Relaxed point defects in Sr5Ge2N6 (C2/c)

Each is one defect in a periodic cell, named by the atoms that it adds and removes. Nearby atoms may have rearranged, and its site needn't be the most stable one. Unless it was free, the lattice is the bulk crystal's, which may come from another functional.

One N vacancy (Ge12N35Sr30, charge -1), loosely relaxed in r2SCAN:
77
Lattice="10.3798 0 0.0042 5.1899 9.8374 0.0021 -2.3932 0 13.3466" pbc="T T T"
Sr 9.813 5.034 0.024
Sr 4.593 1.76 0.058
Sr 4.622 8.312 0.054
N 2.779 3.768 0.831
N 8.071 0.524 0.911
N 7.977 7.038 0.876
Ge 7.889 2.503 1.003
Ge 13.085 5.743 1.013
Ge 7.884 9.012 1.03
N 9.5 3.11 1.662
N 4.325 6.321 1.701
N 9.506 9.603 1.701
N 6.352 2.995 1.962
N 11.579 6.328 1.981
N 6.37 9.572 1.998
Sr 6.295 0.608 2.896
Sr 11.473 3.93 2.908
Sr 6.28 7.194 2.927
Sr 9.719 0.897 3.218
Sr 4.648 4.136 3.42
Sr 9.808 7.388 3.417
Sr 2.929 0.675 3.738
Sr 8.066 3.986 3.733
Sr 13.289 7.163 3.805
N 2.812 3.115 4.622
N 7.986 6.36 4.729
N 13.193 9.591 4.697
N 9.976 3.244 4.953
N 4.862 6.356 5.023
N 10.053 9.635 5.01
Ge 1.19 2.331 5.451
Ge 6.48 5.783 5.7
Ge 11.675 9.053 5.683
N 6.399 3.795 5.794
N 11.551 7.07 5.81
Sr 8.538 1.596 6.635
Sr 9.73 5.046 6.603
Sr 4.467 1.74 6.704
Sr 3.223 4.733 6.671
Sr 4.538 8.265 6.747
Sr 8.612 8.068 6.824
N 1.636 2.563 7.363
Ge 1.567 0.544 7.592
N 6.818 6.05 7.577
N 12.012 9.329 7.562
Ge 6.68 4.077 7.679
Ge 11.869 7.364 7.694
N 8.305 3.494 8.353
N 3.099 6.746 8.359
N 3.206 0.243 8.547
N -0.013 0.227 8.7
N 5.175 3.532 8.658
N 10.365 6.812 8.669
Sr -0.01 2.653 9.418
Sr 5.081 5.944 9.556
Sr 10.316 9.189 9.653
Sr 8.568 5.716 9.976
Sr 3.398 9.021 10.027
Sr 3.451 2.42 10.073
Sr 6.925 2.646 10.431
Sr 1.702 5.943 10.456
Sr 6.892 9.264 10.484
N 1.626 3.532 11.349
N 6.841 0.276 11.418
N 6.806 6.825 11.372
N 8.868 3.516 11.612
N 3.696 0.209 11.746
N 3.671 6.783 11.657
Ge 0.1 4.085 12.299
Ge 5.289 7.363 12.338
Ge 5.319 0.807 12.381
N 5.181 2.79 12.472
N 10.387 6.066 12.479
N 5.163 9.335 12.509
Sr 8.626 1.554 13.291
Sr 3.388 4.824 13.335
Sr 8.568 8.068 13.332

One N vacancy (Ge12N35Sr30, charge -2, atomic moments summing to 0.3 μB), relaxed in r2SCAN:
77
Lattice="10.3798 0 0.0042 5.1899 9.8374 0.0021 -2.3932 0 13.3466" pbc="T T T"
Sr 5.807 4.849 0.014
Sr 9.813 5.037 0.025
Sr 4.584 1.763 0.063
Sr 4.641 8.319 0.059
N 2.805 3.787 0.84
N 8.051 0.505 0.901
N 7.976 7.038 0.854
Ge 7.893 2.484 1.007
Ge 13.09 5.759 1.018
Ge 7.884 9.017 0.994
N 9.504 3.099 1.659
N 4.328 6.339 1.706
N 9.501 9.58 1.701
N 6.351 2.985 1.949
N 6.362 9.615 1.891
N 11.577 6.326 1.986
Sr 6.262 0.608 2.906
Sr 11.471 3.915 2.918
Sr 6.279 7.232 3
Sr 9.735 0.834 3.236
Sr 4.615 4.089 3.394
Sr 9.794 7.363 3.42
Sr 8.057 3.938 3.739
Sr 2.86 0.608 3.774
Sr 13.305 7.173 3.813
N 2.795 3.117 4.655
N 7.995 6.276 4.722
N 13.168 9.609 4.708
N 9.984 3.266 4.972
N 4.839 6.223 5.024
N 10.034 9.619 5.016
Ge 1.184 2.359 5.51
Ge 6.481 5.716 5.689
Ge 11.661 9.056 5.692
N 6.461 3.718 5.82
N 11.574 7.067 5.818
Sr 8.518 1.618 6.643
Sr 9.69 5.07 6.604
Sr 4.472 1.77 6.683
Sr 3.166 4.778 6.66
Sr 4.601 8.285 6.658
Sr 8.565 8.087 6.795
N 1.651 2.644 7.434
Ge 1.579 0.61 7.593
N 6.839 6.022 7.564
N 11.996 9.345 7.567
Ge 6.69 4.056 7.696
Ge 11.873 7.38 7.698
N 8.313 3.493 8.393
N 3.106 6.778 8.367
N 3.217 0.272 8.545
N -0.004 0.235 8.679
N 5.179 3.531 8.673
N 10.375 6.812 8.676
Sr -0.014 2.637 9.443
Sr 5.086 5.952 9.523
Sr 10.317 9.196 9.636
Sr 8.578 5.723 9.981
Sr 3.4 9.027 9.999
Sr 3.437 2.433 10.053
Sr 6.924 2.659 10.451
Sr 1.712 5.949 10.461
Sr 6.902 9.264 10.462
N 6.84 0.279 11.408
N 1.628 3.539 11.359
N 6.816 6.819 11.354
N 8.874 3.533 11.631
N 3.681 6.782 11.642
N 3.693 0.213 11.735
Ge 0.109 4.102 12.31
Ge 5.3 7.363 12.316
Ge 5.316 0.807 12.372
N 5.191 2.79 12.476
N 10.383 6.082 12.481
N 5.198 9.336 12.461
Sr 8.61 1.549 13.286
Sr 8.573 8.081 13.331

One Sr vacancy (Ge12N36Sr29, charge -2), loosely relaxed in r2SCAN:
77
Lattice="10.3798 0 0.0042 5.1899 9.8374 0.0021 -2.3932 0 13.3466" pbc="T T T"
Sr 4.566 1.753 0.003
Sr 4.553 8.345 0.027
Sr 9.716 4.973 0.054
N 7.966 0.489 0.843
N 8.011 7.051 0.838
N 2.763 3.777 0.876
Ge 13.041 5.748 0.968
Ge 7.889 9.024 1.017
Ge 7.917 2.458 1.073
N 4.287 6.344 1.617
N 9.51 9.591 1.701
N 9.514 3.01 1.814
N 6.38 3.006 2.001
N 11.541 6.308 1.971
N 6.365 9.549 1.984
Sr 6.279 7.122 2.806
Sr 6.296 0.596 2.885
Sr 11.474 3.915 2.923
Sr 4.562 4.101 3.26
Sr 9.78 7.338 3.376
Sr 9.86 0.819 3.49
Sr 13.261 7.222 3.727
Sr 2.919 0.531 3.783
Sr 8.094 3.82 3.942
N 2.851 2.95 4.621
N 7.939 6.292 4.646
N 13.201 9.613 4.71
N 4.812 6.34 4.827
N 10.105 3.047 5.046
N 10.078 9.561 4.983
Ge 1.364 2.422 5.624
Ge 6.402 5.767 5.573
Ge 11.71 9.04 5.683
N 1.193 0.471 5.757
N 6.197 3.82 5.772
N 11.626 7.065 5.828
Sr 4.594 1.712 6.615
Sr 3.523 4.833 6.649
Sr 8.625 7.926 6.746
Sr 4.653 8.211 6.657
Sr 8.72 1.505 6.97
Sr 10.153 4.695 7.029
N 6.478 6.146 7.44
N 1.692 2.759 7.473
Ge 6.607 4.145 7.638
N 11.991 9.37 7.567
Ge 1.471 0.772 7.659
Ge 11.881 7.386 7.71
N 3.1 0.191 8.319
N 8.235 3.642 8.298
N 3.093 6.762 8.387
N -0.019 0.112 8.55
N 5.113 3.547 8.642
N 10.345 6.855 8.671
Sr 5.092 5.959 9.581
Sr 10.254 9.295 9.565
Sr 3.102 2.537 9.762
Sr 3.424 9.064 10.028
Sr 8.686 5.649 10.15
Sr 6.992 2.667 10.379
Sr 6.859 9.313 10.433
Sr 1.687 5.985 10.497
N 6.834 6.869 11.346
N 6.793 0.279 11.355
N 1.725 3.658 11.503
N 3.656 0.333 11.64
N 3.682 6.84 11.648
N 8.796 3.552 11.777
Ge 5.289 0.894 12.312
Ge 0.096 4.052 12.301
Ge 5.312 7.397 12.318
N 5.353 2.856 12.548
N 10.316 6.1 12.455
N 5.211 9.372 12.494
Sr 8.563 1.568 13.331
Sr 3.422 4.799 13.261
Sr 8.577 8.1 13.286

One Sr vacancy (Ge12N36Sr29, charge -1, atomic moments summing to 0.7 μB), loosely relaxed in r2SCAN:
77
Lattice="10.3798 0 0.0042 5.1899 9.8374 0.0021 -2.3932 0 13.3466" pbc="T T T"
Sr 10.951 1.544 0.005
Sr 4.58 1.726 0.009
Sr 4.559 8.338 0.028
Sr 9.682 4.999 0.081
N 7.967 0.485 0.844
N 7.984 7.034 0.832
N 2.682 3.763 0.85
Ge 13.023 5.743 0.965
Ge 7.885 9.016 1.018
Ge 7.92 2.451 1.08
N 4.286 6.285 1.603
N 9.508 9.573 1.706
N 9.517 3.011 1.813
N 6.376 3.01 1.987
N 11.531 6.309 1.95
N 6.358 9.538 1.978
Sr 6.278 7.114 2.816
Sr 6.297 0.597 2.895
Sr 11.461 3.918 2.951
Sr 4.584 4.091 3.304
Sr 9.784 7.34 3.398
Sr 9.859 0.814 3.501
Sr 13.259 7.212 3.74
Sr 2.916 0.522 3.794
Sr 8.09 3.813 3.948
N 2.847 2.947 4.62
N 7.939 6.291 4.646
N 13.204 9.606 4.709
N 4.816 6.335 4.831
N 10.106 3.047 5.046
N 10.08 9.555 4.982
Ge 1.363 2.42 5.628
Ge 6.408 5.769 5.582
Ge 11.712 9.04 5.683
N 1.19 0.47 5.761
N 6.202 3.821 5.778
N 11.64 7.062 5.822
Sr 4.598 1.706 6.608
Sr 3.514 4.837 6.653
Sr 8.619 7.936 6.742
Sr 4.649 8.218 6.651
Sr 8.717 1.504 6.969
Sr 10.146 4.707 7.016
N 6.497 6.149 7.448
N 1.685 2.764 7.477
Ge 6.606 4.15 7.643
N 11.994 9.372 7.567
Ge 1.47 0.776 7.66
Ge 11.881 7.389 7.703
N 3.101 0.199 8.32
N 8.231 3.642 8.318
N 3.089 6.762 8.387
N -0.016 0.114 8.554
N 5.113 3.547 8.645
N 10.35 6.862 8.671
Sr 5.091 5.974 9.566
Sr 10.257 9.306 9.555
Sr 3.108 2.526 9.739
Sr 3.418 9.064 10.01
Sr 8.664 5.69 10.106
Sr 6.951 2.672 10.367
Sr 6.863 9.31 10.427
Sr 1.701 5.996 10.475
N 6.804 0.288 11.361
N 6.835 6.864 11.354
N 1.742 3.646 11.524
N 3.661 0.349 11.642
N 3.682 6.847 11.64
N 8.815 3.573 11.756
Ge 5.299 0.894 12.315
Ge 0.121 4.071 12.288
Ge 5.31 7.408 12.31
N 10.322 6.082 12.441
N 5.22 9.378 12.497
N 5.382 2.862 12.552
Sr 3.49 4.818 13.265
Sr 8.567 8.118 13.286

One Ge vacancy (Ge11N36Sr30, charge -4), loosely relaxed in r2SCAN:
77
Lattice="10.3798 0 0.0042 5.1899 9.8374 0.0021 -2.3932 0 13.3466" pbc="T T T"
Sr 4.682 1.761 0.019
Sr 11.161 1.679 0.144
Sr 9.93 5.057 0.117
Sr 4.6 8.406 0.051
N 7.88 0.416 0.758
N 2.659 3.733 0.86
N 7.972 7.064 0.88
Ge 7.927 2.402 0.957
Ge 13.045 5.706 1.072
Ge 7.93 9.06 1.055
N 9.536 3.032 1.601
N 4.311 6.335 1.654
N 9.566 9.589 1.716
N 6.39 2.943 1.887
N 6.419 9.644 2.003
N 11.543 6.252 2.061
Sr 6.342 0.606 2.922
Sr 6.252 7.268 2.949
Sr 11.516 3.754 3.236
Sr 4.772 4.17 3.336
Sr 9.771 7.395 3.371
Sr 8.05 3.957 3.676
Sr 10.002 0.813 3.802
Sr 13.285 7.121 3.807
Sr 2.897 0.714 3.912
N 3.166 3.047 4.555
N 7.959 6.339 4.674
N 13.202 9.5 4.719
N 9.743 3.003 4.92
N 4.874 6.345 4.968
N 10.092 9.532 5.018
Ge 6.472 5.755 5.669
Ge 11.699 8.962 5.704
N 1.235 0.004 5.835
N 6.385 3.796 5.812
N 11.682 6.942 5.845
Sr 4.482 1.854 6.51
Sr 3.158 4.684 6.615
Sr 9.964 4.772 6.605
Sr 8.574 1.61 6.668
Sr 8.346 8.158 6.652
Sr 4.566 8.255 6.684
Ge 1.458 0.962 7.476
N 6.716 6.085 7.567
N 12.064 9.255 7.564
Ge 6.68 4.101 7.68
Ge 11.87 7.298 7.726
N 1.681 2.858 7.787
N 3.061 0.279 8.307
N 8.302 3.553 8.38
N 3.08 6.71 8.45
N -0.081 0.343 8.595
N 5.204 3.513 8.669
N 10.354 6.832 8.714
Sr 10.215 9.298 9.427
Sr -0.099 2.67 9.556
Sr 5.04 5.909 9.57
Sr 3.286 2.486 9.817
Sr 8.529 5.752 9.919
Sr 3.319 9.049 9.868
Sr 6.838 9.276 10.319
Sr 6.898 2.672 10.483
Sr 1.665 6.01 10.527
N 6.752 0.243 11.281
N 1.644 3.612 11.43
N 6.799 6.854 11.353
N 3.614 0.224 11.574
N 8.857 3.554 11.64
N 3.674 6.858 11.679
Ge 5.238 0.801 12.24
Ge 0.09 4.124 12.335
Ge 5.31 7.43 12.337
N 5.148 2.761 12.437
N 5.265 9.394 12.519
N 10.309 6.09 12.55
Sr 3.505 4.853 13.312
Sr 8.609 8.144 13.276

One Ge vacancy (Ge11N36Sr30, charge -3, atomic moments summing to 0.7 μB), relaxed in r2SCAN:
77
Lattice="10.3798 0 0.0042 5.1899 9.8374 0.0021 -2.3932 0 13.3466" pbc="T T T"
Sr 4.697 1.765 0.023
Sr 4.624 8.397 0.042
Sr 11.162 1.654 0.114
Sr 9.901 5.046 0.118
N 7.868 0.419 0.783
N 2.665 3.754 0.863
N 7.987 7.055 0.869
Ge 7.946 2.397 0.991
Ge 13.06 5.733 1.047
Ge 7.918 9.047 1.049
N 9.559 2.988 1.679
N 4.322 6.341 1.651
N 9.544 9.605 1.71
N 6.433 2.986 1.938
N 11.56 6.292 2.036
N 6.401 9.606 2.01
Sr 6.318 0.617 2.924
Sr 6.291 7.21 2.922
Sr 11.554 3.832 3.124
Sr 4.744 4.174 3.341
Sr 9.781 7.404 3.36
Sr 9.988 0.766 3.731
Sr 8.108 3.85 3.736
Sr 13.293 7.134 3.802
Sr 2.889 0.737 3.894
N 3.077 3.083 4.54
N 8.001 6.261 4.657
N 13.193 9.531 4.713
N 9.894 3.059 5.006
N 4.898 6.323 4.954
N 10.07 9.567 5.007
Ge 6.484 5.712 5.652
Ge 11.677 8.994 5.697
N 1.189 0.046 5.813
N 6.496 3.745 5.803
N 11.64 6.982 5.827
Sr 4.466 1.881 6.533
Sr 2.916 4.67 6.56
Sr 9.643 5.052 6.637
Sr 8.296 8.227 6.616
Sr 4.547 8.225 6.666
Sr 8.599 1.552 6.761
Ge 1.452 0.934 7.49
N 6.806 6.044 7.532
N 12.053 9.28 7.556
Ge 6.691 4.067 7.685
Ge 11.866 7.324 7.715
N 1.721 2.803 7.784
N 3.055 0.246 8.309
N 8.305 3.531 8.408
N 3.079 6.726 8.425
N -0.084 0.333 8.597
N 5.207 3.495 8.655
N 10.348 6.813 8.684
Sr 10.22 9.278 9.438
Sr -0.072 2.695 9.54
Sr 5.05 5.903 9.524
Sr 3.304 2.476 9.84
Sr 3.348 9.035 9.923
Sr 8.554 5.749 9.998
Sr 6.846 9.271 10.343
Sr 6.902 2.67 10.491
Sr 1.678 6.003 10.511
N 6.764 0.239 11.307
N 6.801 6.846 11.349
N 1.654 3.607 11.436
N 3.626 0.245 11.579
N 8.864 3.543 11.65
N 3.684 6.833 11.66
Ge 5.252 0.806 12.26
Ge 0.098 4.122 12.335
Ge 5.311 7.412 12.328
N 5.189 2.771 12.478
N 10.306 6.09 12.525
N 5.224 9.377 12.516
Sr 3.506 4.847 13.302
Sr 8.625 8.151 13.292

One interstitial N atom (Ge12N37Sr30, charge +1, atomic moments summing to 1.3 μB), loosely relaxed in r2SCAN:
79
Lattice="10.3798 0 0.0042 5.1899 9.8374 0.0021 -2.3932 0 13.3466" pbc="T T T"
Sr 11.004 1.503 0.036
Sr 4.701 1.65 0.013
Sr 9.732 4.986 0.023
Sr 4.673 8.318 0.045
N 7.942 6.957 0.821
N 8.051 0.465 0.863
N 2.709 3.717 0.866
Ge 7.923 2.433 1.039
Ge 13.056 5.927 1.036
Ge 7.888 8.945 1.011
N 2.735 2.631 1.568
N 9.531 3.038 1.736
N 4.326 6.214 1.702
N 9.532 9.483 1.659
N 6.377 2.961 1.985
N 11.553 6.334 1.986
N 6.368 9.455 1.99
Sr 6.328 0.518 2.839
Sr 6.316 7.094 2.906
Sr 11.388 3.987 3.065
Sr 9.846 0.778 3.399
Sr 4.639 4.034 3.45
Sr 9.77 7.402 3.372
Sr 2.925 0.751 3.625
Sr 8.063 3.801 3.825
Sr 13.296 7.134 3.865
N 8.024 6.232 4.702
N 13.2 9.545 4.695
N 2.79 3.104 4.774
N 10.047 9.635 4.93
N 10.044 3.02 5.048
N 4.892 6.314 5.004
Ge 11.651 9.04 5.642
Ge 1.3 2.468 5.713
Ge 6.505 5.726 5.685
N 1.259 0.492 5.801
N 6.354 3.745 5.825
N 11.518 7.059 5.791
Sr 4.556 1.727 6.621
Sr 9.75 5.045 6.64
Sr 4.602 8.309 6.637
Sr 8.532 1.517 6.725
Sr 8.562 8.146 6.662
Sr 3.392 4.798 6.757
N 11.944 9.356 7.517
N 1.625 2.769 7.595
N 6.828 6.037 7.558
Ge 1.505 0.794 7.692
Ge 6.669 4.055 7.696
Ge 11.86 7.382 7.668
N 3.102 6.817 8.349
N 3.114 0.216 8.388
N 8.283 3.478 8.387
N -0.022 0.249 8.641
N 5.153 3.537 8.671
N 10.363 6.823 8.661
Sr -0.119 2.647 9.528
Sr 5.072 5.954 9.54
Sr 10.287 9.232 9.556
Sr 8.501 5.755 9.867
Sr 3.371 2.448 9.974
Sr 3.399 9.015 10.009
Sr 1.709 5.97 10.429
Sr 6.888 9.224 10.449
Sr 6.87 2.652 10.468
N 6.802 6.809 11.339
N 6.827 0.237 11.37
N 1.619 3.529 11.426
N 3.661 6.778 11.616
N 3.695 0.218 11.652
N 8.846 3.499 11.676
Ge 0.072 4.124 12.214
Ge 5.322 0.783 12.342
Ge 5.281 7.346 12.299
N 5.223 2.771 12.509
N 10.374 6.009 12.533
N 5.179 9.309 12.486
Sr 3.509 4.812 13.308
Sr 8.521 8.054 13.25

One interstitial N atom (Ge12N37Sr30, charge +3), loosely relaxed in r2SCAN:
79
Lattice="10.3798 0 0.0042 5.1899 9.8374 0.0021 -2.3932 0 13.3466" pbc="T T T"
Sr 4.528 1.744 0.031
Sr 9.908 5.052 0.004
N 2.741 3.747 0.822
N 8.075 7.057 0.882
Ge 7.845 2.783 1.009
Ge 13.06 5.726 0.996
Ge 7.941 9.022 1.058
N 13.059 9.823 1.145
N 9.503 2.826 1.671
N 4.317 6.285 1.656
N 9.559 9.636 1.753
N 13.154 8.917 1.865
N 6.339 3.075 1.953
N 11.547 6.238 1.978
N 6.39 9.553 1.995
Sr 11.493 3.837 2.906
Sr 6.319 7.126 2.868
Sr 6.131 0.805 3.17
Sr 4.58 4.153 3.401
Sr 9.808 7.37 3.373
Sr 9.907 0.766 3.57
Sr 2.873 0.565 3.829
Sr 13.265 7.171 3.789
Sr 8.106 3.868 3.878
N 2.821 2.995 4.683
N 8.016 6.271 4.689
N 13.143 9.623 4.722
N 4.876 6.342 4.946
N 10.085 3.049 5
N 10.033 9.608 5.069
Ge 6.483 5.758 5.647
Ge 1.32 2.482 5.69
Ge 11.658 9.021 5.727
N 1.164 0.494 5.822
N 6.345 3.768 5.783
N 11.604 7.061 5.823
Sr 9.8 5.054 6.628
Sr 4.603 8.272 6.649
Sr 4.552 1.777 6.66
Sr 3.408 4.845 6.709
Sr 8.524 8.08 6.724
Sr 8.569 1.528 6.768
N 6.76 6.074 7.522
N 1.67 2.771 7.558
N 12.025 9.342 7.596
Ge 1.481 0.793 7.695
Ge 6.676 4.103 7.662
Ge 11.901 7.354 7.699
N 8.298 3.531 8.344
N 3.091 0.213 8.407
N 3.134 6.792 8.387
N 10.372 6.828 8.647
N -0.039 0.28 8.666
N 5.182 3.548 8.663
Sr -0.105 2.706 9.538
Sr 10.248 9.19 9.513
Sr 5.106 5.952 9.575
Sr 3.284 2.533 9.83
Sr 3.359 9.028 9.927
Sr 8.58 5.763 9.961
Sr 6.945 2.723 10.391
Sr 1.7 5.985 10.434
Sr 6.849 9.238 10.457
N 1.618 3.576 11.346
N 6.848 6.818 11.385
N 6.828 0.287 11.541
N 8.852 3.53 11.618
N 3.653 0.221 11.722
N 3.717 6.798 11.656
Ge 5.238 0.926 12.116
Ge 0.09 4.112 12.286
Ge 5.344 7.356 12.356
N 5.121 2.755 12.527
N 10.365 6.075 12.478
N 5.246 9.346 12.526
Sr 3.264 4.812 13.222
Sr 8.773 1.56 13.311
Sr 8.489 8.036 13.31
Sr 2.426 8.229 13.312

One interstitial N atom (Ge12N37Sr30, charge -3), loosely relaxed in r2SCAN:
79
Lattice="10.3798 0 0.0042 5.1899 9.8374 0.0021 -2.3932 0 13.3466" pbc="T T T"
Sr 9.762 5.004 0.045
Sr 4.703 8.333 0.088
Sr 4.336 1.897 0.23
N 3.1 4.095 0.7
N 8.011 0.482 0.826
N 7.843 6.358 0.761
Ge 13.1 5.916 0.901
Ge 7.86 2.45 1.007
Ge 7.687 9.578 1.139
N 2.279 1.572 1.585
N 9.472 3.029 1.69
N 4.283 6.461 1.687
N 9.479 9.309 1.691
N 11.559 6.292 1.895
N 6.332 2.921 1.997
N 6.149 9.045 2.059
Sr 11.701 3.606 2.628
Sr 6.251 0.483 2.814
Sr 6.391 6.868 2.767
Sr 9.691 7.25 3.137
Sr 9.863 0.753 3.219
Sr 4.533 4.056 3.267
Sr 13.305 7.148 3.738
Sr 2.873 0.533 3.826
Sr 8.151 3.83 3.752
N 13.222 9.576 4.659
N 2.894 2.994 4.784
N 8.073 6.221 4.772
N 10.116 3.036 4.942
N 4.876 6.233 4.954
N 10.085 9.576 4.993
Ge 6.505 5.702 5.647
Ge 11.717 9.014 5.635
Ge 1.329 2.471 5.658
N 6.434 3.72 5.839
N 11.68 7.038 5.827
N 1.184 0.483 5.855
Sr 4.642 1.747 6.621
Sr 9.853 5.029 6.582
Sr 4.655 8.267 6.604
Sr 8.615 1.552 6.667
Sr 3.41 4.839 6.721
Sr 8.596 8.1 6.688
N 1.573 2.81 7.543
N 6.713 6.098 7.524
N 11.993 9.384 7.517
Ge 1.494 0.832 7.716
Ge 6.698 4.123 7.703
Ge 11.918 7.409 7.687
N 3.109 0.248 8.384
N 8.327 3.57 8.363
N 3.16 6.847 8.372
N 10.377 6.853 8.614
N -0.027 0.289 8.684
N 5.186 3.565 8.679
Sr -0.095 2.727 9.529
Sr 5.126 6.008 9.615
Sr 10.263 9.24 9.558
Sr 3.428 2.47 10.088
Sr 8.644 5.82 10.1
Sr 3.423 9.013 10.076
Sr 6.916 2.696 10.435
Sr 1.74 6.014 10.436
Sr 6.818 9.314 10.573
N 1.605 3.609 11.241
N 6.779 0.29 11.286
N 6.827 6.922 11.39
N 3.666 0.27 11.626
N 8.894 3.543 11.639
N 3.695 6.799 11.605
Ge 5.287 0.818 12.308
Ge 0.137 4.2 12.26
N 10.31 6.193 12.332
N 5.263 2.792 12.462
Ge 5.282 7.297 12.499
N 5.065 9.256 12.596
Sr 8.447 1.588 13.243
Sr 3.459 4.841 13.304
Sr 8.544 8.127 13.255

One interstitial N atom (Ge12N37Sr30, charge +2, atomic moments summing to 0.7 μB), loosely relaxed in r2SCAN:
79
Lattice="10.3798 0 0.0042 5.1899 9.8374 0.0021 -2.3932 0 13.3466" pbc="T T T"
Sr 4.539 1.725 0.041
Sr 9.896 5.032 0.016
N 2.719 3.707 0.818
N 7.763 0.273 0.949
N 8.079 7.041 0.874
Ge 7.826 2.748 1.034
Ge 13.07 5.696 1.015
Ge 7.924 9.008 1.063
N 13.077 9.104 1.595
N 9.493 2.832 1.689
N 4.333 6.227 1.669
N 9.537 9.619 1.76
N 6.335 3.102 1.984
N 11.547 6.205 1.99
N 6.367 9.522 2.001
Sr 11.492 3.824 2.911
Sr 6.335 7.083 2.851
Sr 6.191 0.753 3.114
Sr 4.573 4.157 3.395
Sr 9.835 7.364 3.395
Sr 9.881 0.777 3.547
Sr 13.288 7.272 3.688
Sr 2.878 0.55 3.833
Sr 8.092 3.844 3.9
N 2.823 2.982 4.691
N 8.026 6.266 4.699
N 13.173 9.663 4.768
N 4.87 6.373 4.937
N 10.089 3.049 5.016
N 10.051 9.601 5.06
Ge 6.472 5.776 5.645
Ge 1.324 2.471 5.697
Ge 11.684 9.038 5.728
N 1.178 0.486 5.837
N 6.323 3.79 5.789
N 11.644 7.065 5.815
Sr 4.562 1.781 6.652
Sr 3.387 4.877 6.675
Sr 9.8 5.05 6.654
Sr 8.528 8.097 6.728
Sr 4.573 8.284 6.655
Sr 8.575 1.529 6.774
N 6.763 6.086 7.52
N 1.669 2.773 7.565
N 12.021 9.339 7.608
Ge 1.487 0.796 7.71
Ge 6.675 4.112 7.663
Ge 11.896 7.359 7.703
N 3.101 0.22 8.416
N 8.292 3.54 8.354
N 3.121 6.782 8.401
N -0.03 0.284 8.686
N 5.181 3.56 8.664
N 10.367 6.828 8.655
Sr -0.099 2.716 9.533
Sr 10.273 9.212 9.529
Sr 5.107 5.972 9.562
Sr 3.32 2.506 9.862
Sr 8.58 5.749 9.979
Sr 3.376 9.009 9.959
Sr 6.918 2.707 10.409
Sr 1.695 5.953 10.438
Sr 6.869 9.223 10.471
N 1.621 3.54 11.35
N 6.839 6.807 11.386
N 6.847 0.279 11.479
N 8.856 3.515 11.617
N 3.675 0.205 11.73
N 3.701 6.789 11.667
Ge 5.28 0.871 12.189
Ge 0.094 4.095 12.29
Ge 5.331 7.353 12.354
N 5.151 2.73 12.544
N 10.382 6.057 12.491
N 5.257 9.342 12.528
Sr 3.276 4.798 13.244
Sr 8.768 1.542 13.323
Sr 8.509 8.025 13.344
Sr 2.332 8.2 13.343

One interstitial N atom (Ge12N37Sr30, charge -2, atomic moments summing to 0.7 μB), loosely relaxed in r2SCAN:
79
Lattice="10.3798 0 0.0042 5.1899 9.8374 0.0021 -2.3932 0 13.3466" pbc="T T T"
Sr 4.702 8.335 0.043
Sr 9.74 5.012 0.057
Sr 4.447 1.89 0.175
N 8.015 0.479 0.824
N 3.088 4.018 0.766
N 7.816 6.412 0.773
Ge 13.116 5.879 0.936
Ge 7.852 2.448 1.01
Ge 7.781 9.547 1.048
N 2.23 1.551 1.544
N 9.458 3.028 1.702
N 4.304 6.482 1.676
N 9.523 9.335 1.663
N 11.573 6.261 1.926
N 6.323 2.915 1.995
N 6.231 9.234 2.052
Sr 11.636 3.661 2.682
Sr 6.277 0.491 2.829
Sr 6.404 6.98 2.783
Sr 9.746 7.28 3.212
Sr 9.806 0.785 3.274
Sr 4.555 4.08 3.283
Sr 2.878 0.533 3.83
Sr 8.126 3.846 3.758
Sr 13.304 7.143 3.755
N 8.06 6.239 4.74
N 13.215 9.568 4.675
N 2.884 2.987 4.759
N 10.107 3.029 4.931
N 4.887 6.259 4.936
N 10.079 9.571 4.972
Ge 6.505 5.712 5.638
Ge 11.703 9.009 5.641
Ge 1.325 2.469 5.652
N 1.181 0.484 5.839
N 6.421 3.734 5.83
N 11.636 7.037 5.819
Sr 4.649 1.735 6.621
Sr 9.852 5.014 6.599
Sr 4.66 8.264 6.612
Sr 8.609 1.54 6.69
Sr 3.426 4.823 6.714
Sr 8.599 8.087 6.701
N 1.559 2.81 7.535
N 6.724 6.102 7.512
N 11.968 9.376 7.52
Ge 1.491 0.829 7.705
Ge 6.696 4.124 7.696
Ge 11.903 7.394 7.684
N 3.107 0.249 8.375
N 8.32 3.563 8.367
N 3.148 6.831 8.355
N 10.373 6.839 8.63
N -0.03 0.284 8.671
N 5.181 3.57 8.668
Sr -0.1 2.712 9.546
Sr 5.129 6.011 9.596
Sr 10.259 9.236 9.556
Sr 3.404 9.007 10.038
Sr 3.418 2.466 10.062
Sr 8.643 5.792 10.108
Sr 6.901 2.709 10.437
Sr 1.741 5.976 10.435
Sr 6.826 9.296 10.548
N 6.77 0.284 11.287
N 1.606 3.568 11.282
N 6.836 6.906 11.395
N 3.652 0.272 11.637
N 3.692 6.802 11.588
N 8.892 3.537 11.659
Ge 5.28 0.819 12.306
Ge 0.138 4.161 12.299
N 10.352 6.15 12.379
N 5.249 2.792 12.468
Ge 5.284 7.287 12.473
N 5.073 9.251 12.551
Sr 8.383 1.585 13.223
Sr 3.466 4.866 13.327
Sr 8.584 8.104 13.255
